Relaxed structures: Pm-3m LaSn3(111) on Fm-3m Au(111)

3 cells of LaSn3(111) on 16 of Au(111), with [11-2] along [10-1]; the film is strained by −0.7% and −0.7% in the plane and +0.7% along its normal. The learned potential PET-MAD placed the film on the substrate, for up to three pairs of terminations. DFT then relaxed up to 6 Å on each side of the interface, with the rest of the substrate held and the rest of the film rigid, and the same atoms of each slab alone.

The interface (80 Au, 15 La and 45 Sn atoms), relaxed in r2SCAN+rVV10:
140
Lattice="11.6294 0 0 -5.8147 10.0714 0 0 0 38.4" pbc="T T F"
Au 0.001 1.676 7.602
Au 2.909 1.676 7.602
Au 5.816 1.676 7.602
Au 8.724 1.676 7.602
Au -1.452 4.194 7.602
Au 1.455 4.194 7.602
Au 4.362 4.194 7.602
Au 7.27 4.194 7.602
Au -2.906 6.712 7.602
Au 0.001 6.712 7.602
Au 2.909 6.712 7.602
Au 5.816 6.712 7.602
Au -4.359 9.229 7.602
Au -1.452 9.229 7.602
Au 1.455 9.229 7.602
Au 4.362 9.229 7.602
Au 1.454 2.514 10.03
Au 4.361 2.514 10.03
Au 7.269 2.514 10.03
Au 10.176 2.514 10.03
Au 0 5.032 10.03
Au 2.907 5.032 10.03
Au 5.815 5.032 10.03
Au 8.722 5.032 10.03
Au -1.454 7.55 10.03
Au 1.454 7.55 10.03
Au 4.361 7.55 10.03
Au 7.269 7.55 10.03
Au -2.907 10.067 10.03
Au 0 10.067 10.03
Au 2.908 10.067 10.03
Au 5.815 10.067 10.03
Au 1.454 0.839 12.401
Au 4.361 0.839 12.401
Au 7.268 0.839 12.401
Au 10.176 0.839 12.401
Au 0 3.357 12.401
Au 2.907 3.357 12.401
Au 5.815 3.357 12.401
Au 8.722 3.357 12.401
Au -1.454 5.875 12.401
Au 1.454 5.875 12.401
Au 4.361 5.875 12.401
Au 7.268 5.875 12.401
Au -2.907 8.393 12.401
Au 0 8.393 12.401
Au 2.907 8.393 12.401
Au 5.815 8.393 12.401
Au 8.689 1.65 14.704
Au 0.061 1.654 14.692
Au -1.451 4.244 14.704
Au 2.929 1.683 14.763
Au 5.814 1.684 14.769
Au 1.459 4.192 14.775
Au 4.369 4.2 14.766
Au 7.279 4.193 14.774
Au -2.905 6.72 14.756
Au 0.022 6.712 14.777
Au 2.918 6.707 14.761
Au 5.819 6.715 14.767
Au -4.353 9.22 14.773
Au -1.438 9.227 14.785
Au 1.47 9.221 14.764
Au 4.37 9.235 14.772
Au -1.417 2.503 16.891
Au 0.02 0.023 17.178
Au 8.769 0.008 17.233
Au 1.476 2.502 17.212
Au 4.381 2.518 17.167
Au 7.341 2.515 17.186
Au -2.88 5.013 17.212
Au 0.004 4.982 17.2
Au 2.935 5.022 17.193
Au 5.831 5.04 17.194
Au -4.325 7.534 17.169
Au -1.428 7.545 17.191
Au 4.387 7.545 17.182
Au 1.497 7.551 17.165
Au -2.855 10.06 17.196
Au 0.034 10.052 17.183
Sn 1.478 0.772 19.566
Sn 7.227 0.863 19.568
Sn 7.226 4.169 19.578
Sn 1.479 4.251 19.586
Sn -1.394 5.912 19.577
Sn 4.433 9.192 19.579
La -1.442 2.519 19.84
Sn 4.561 2.52 19.895
Sn 1.374 7.384 19.888
Sn -4.432 7.708 19.896
La 4.378 5.875 19.952
La -1.434 9.234 19.959
Sn 11.139 0.843 22.585
La 2.401 2.503 22.55
Sn 8.258 2.503 22.586
Sn -0.492 4.163 22.595
La 8.252 5.835 22.551
La 2.439 9.239 22.554
Sn 5.314 0.805 22.662
Sn 5.322 4.196 22.661
Sn 2.453 5.858 22.66
Sn 5.327 7.513 22.658
Sn -0.499 7.562 22.667
Sn -3.37 9.214 22.66
Sn 3.382 0.801 25.338
Sn 9.197 0.801 25.338
Sn 0.475 2.479 25.338
La 6.29 2.479 25.338
Sn 3.382 4.158 25.338
Sn 9.197 4.158 25.338
La 0.475 5.837 25.338
Sn 6.29 5.837 25.338
Sn -2.432 7.515 25.338
Sn 3.382 7.515 25.338
Sn 0.475 9.194 25.338
La 6.29 9.194 25.338
La 10.16 2.474 28.014
La 4.346 5.831 28.014
La -1.469 9.189 28.014
Sn 1.409 0.742 28.104
Sn 7.217 0.862 28.112
Sn 4.425 2.476 28.107
Sn 7.224 4.099 28.104
Sn 1.402 4.219 28.112
Sn -1.389 5.833 28.107
Sn 1.409 7.456 28.104
Sn 7.217 7.577 28.112
Sn 4.425 9.19 28.107
La 2.41 2.472 30.669
La 8.225 5.829 30.669
La 2.41 9.186 30.669
Sn 11.215 0.65 30.843
Sn 8.057 2.469 30.837
Sn 5.4 4.008 30.843
Sn 2.242 5.826 30.837
Sn -0.414 7.365 30.843
Sn -3.573 9.183 30.837
Sn 5.395 0.932 30.855
Sn -0.419 4.289 30.855
Sn 5.395 7.646 30.855

The strained slab of Pm-3m LaSn3(111) alone (15 La and 45 Sn atoms), relaxed in r2SCAN+rVV10:
60
Lattice="11.6294 0 0 -5.8147 10.0714 0 0 0 25.6" pbc="T T F"
Sn 7.201 0.996 7.241
Sn 4.534 2.539 7.242
Sn 1.386 4.352 7.241
Sn -1.281 5.895 7.244
Sn -4.429 7.711 7.239
Sn 4.533 9.253 7.244
Sn 1.397 0.74 7.26
Sn 7.212 4.097 7.261
Sn 1.397 7.454 7.26
La -1.436 2.543 7.421
La 4.379 5.9 7.421
La -1.436 9.258 7.42
Sn -0.432 0.815 10.006
Sn 5.365 0.893 9.99
Sn 8.202 2.547 10.01
Sn -0.45 4.249 9.99
Sn 5.383 4.171 10.005
Sn 2.386 5.904 10.009
Sn -0.432 7.529 10.006
Sn 5.365 7.607 9.99
Sn -3.429 9.262 10.009
La 2.445 2.548 10.083
La -3.369 5.904 10.083
La 2.446 9.262 10.084
Sn 3.398 0.837 12.799
Sn 9.213 0.837 12.799
Sn 0.49 2.516 12.799
La 6.305 2.516 12.799
Sn -2.417 4.194 12.799
Sn 3.398 4.194 12.799
La 0.49 5.873 12.799
Sn 6.305 5.873 12.799
Sn -2.417 7.552 12.799
Sn 3.398 7.552 12.799
La -5.324 9.23 12.799
Sn 0.49 9.23 12.799
La 10.176 2.511 15.475
La 4.361 5.868 15.475
La -1.454 9.225 15.475
Sn 1.425 0.778 15.565
Sn 7.232 0.899 15.573
Sn 4.441 2.513 15.568
Sn 7.239 4.135 15.565
Sn 1.418 4.256 15.573
Sn -1.374 5.87 15.568
Sn 1.425 7.492 15.565
Sn 7.232 7.613 15.573
Sn 4.441 9.227 15.568
La 2.425 2.508 18.13
La 8.24 5.865 18.13
La 2.425 9.222 18.13
Sn 11.23 0.687 18.304
Sn 5.411 0.968 18.316
Sn 8.072 2.505 18.298
Sn 5.416 4.044 18.304
Sn -0.404 4.325 18.316
Sn 2.257 5.863 18.298
Sn -0.399 7.401 18.304
Sn 5.411 7.683 18.316
Sn -3.557 9.22 18.298
